Relaxed structures: TiPtGe

In TiPtGe, every Ti atom was replaced by Mo, Ta or W. Each began in the structure of TiPtGe, and the atoms and the lattice relaxed within its symmetry.

TiPtGe (Pnma), relaxed in PBEsol:
{"group": "Pnma", "cell": {"a": 6.34, "b": 3.868, "c": 7.49}, "sites": [["Ge", "4c", 0.2431, 0.25, 0.1216], ["Pt", "4c", 0.1461, 0.25, 0.4369], ["Ti", "4c", 0.0327, 0.25, 0.8167]]}

TiPtGe (Pnma), relaxed in r2SCAN+SOC:
{"group": "Pnma", "cell": {"a": 6.404, "b": 3.88, "c": 7.505}, "sites": [["Ge", "4c", 0.245, 0.25, 0.1213], ["Pt", "4c", 0.1456, 0.25, 0.4356], ["Ti", "4c", 0.0314, 0.25, 0.818]]}

TiPtGe (Pnma), relaxed in HSE06:
{"group": "Pnma", "cell": {"a": 6.402, "b": 3.859, "c": 7.492}, "sites": [["Ge", "4c", 0.2443, 0.25, 0.1218], ["Pt", "4c", 0.1448, 0.25, 0.4357], ["Ti", "4c", 0.0311, 0.25, 0.8187]]}

MoPtGe (Pnma), relaxed in PBEsol:
{"group": "Pnma", "cell": {"a": 5.91, "b": 4.078, "c": 7.457}, "sites": [["Ge", "4c", 0.2317, 0.25, 0.1128], ["Mo", "4c", 0.0306, 0.25, 0.8117], ["Pt", "4c", 0.1502, 0.25, 0.433]]}

MoPtGe (Pnma), relaxed in r2SCAN+SOC:
{"group": "Pnma", "cell": {"a": 5.978, "b": 4.093, "c": 7.45}, "sites": [["Ge", "4c", 0.234, 0.25, 0.1136], ["Mo", "4c", 0.0307, 0.25, 0.8151], ["Pt", "4c", 0.1479, 0.25, 0.4331]]}

MoPtGe (Pnma), relaxed in HSE06:
{"group": "Pnma", "cell": {"a": 5.981, "b": 4.073, "c": 7.408}, "sites": [["Ge", "4c", 0.2339, 0.25, 0.1153], ["Mo", "4c", 0.0323, 0.25, 0.8172], ["Pt", "4c", 0.1473, 0.25, 0.4354]]}

TaPtGe (Pnma), relaxed in r2SCAN+SOC:
{"group": "Pnma", "cell": {"a": 6.512, "b": 3.858, "c": 7.616}, "sites": [["Ge", "4c", 0.2245, 0.75, 0.6242], ["Pt", "4c", 0.1602, 0.25, 0.4259], ["Ta", "4c", 0.0223, 0.25, 0.8413]]}

WPtGe (Pnma), relaxed in PBEsol:
{"group": "Pnma", "cell": {"a": 5.835, "b": 4.127, "c": 7.485}, "sites": [["Ge", "4c", 0.2305, 0.25, 0.1114], ["Pt", "4c", 0.1522, 0.25, 0.4308], ["W", "4c", 0.0297, 0.25, 0.8098]]}

WPtGe (Pnma), relaxed in r2SCAN+SOC (doubtful: the cell's symmetry or starting geometry may have kept it from a lower structure):
{"group": "Pnma", "cell": {"a": 5.889, "b": 4.141, "c": 7.478}, "sites": [["Ge", "4c", 0.233, 0.25, 0.1125], ["Pt", "4c", 0.1494, 0.25, 0.4302], ["W", "4c", 0.0294, 0.25, 0.814]]}

WPtGe (Pnma), held on the lattice of TiPtGe, relaxed in r2SCAN:
{"group": "Pnma", "cell": {"a": 6.406, "b": 3.88, "c": 7.515}, "sites": [["Ge", "4c", 0.2199, 0.75, 0.6331], ["Pt", "4c", 0.1544, 0.25, 0.428], ["W", "4c", 0.0248, 0.25, 0.8743]]}

WPtGe (Pnma), held on the lattice of TiPtGe, relaxed in PBEsol:
{"group": "Pnma", "cell": {"a": 6.34, "b": 3.868, "c": 7.49}, "sites": [["Ge", "4c", 0.2241, 0.75, 0.6306], ["Pt", "4c", 0.1552, 0.25, 0.4283], ["W", "4c", 0.0252, 0.25, 0.8637]]}

WPtGe (Pnma), held on the lattice of TiPtGe, relaxed in r2SCAN+SOC:
{"group": "Pnma", "cell": {"a": 6.404, "b": 3.879, "c": 7.505}, "sites": [["Ge", "4c", 0.2196, 0.75, 0.6319], ["Pt", "4c", 0.1553, 0.25, 0.4271], ["W", "4c", 0.0245, 0.25, 0.8728]]}

WPtGe (Pnma), held on the lattice of TiPtGe, relaxed in HSE06:
{"group": "Pnma", "cell": {"a": 6.403, "b": 3.859, "c": 7.492}, "sites": [["Ge", "4c", 0.2206, 0.75, 0.6353], ["Pt", "4c", 0.1532, 0.25, 0.4308], ["W", "4c", 0.0262, 0.25, 0.8743]]}
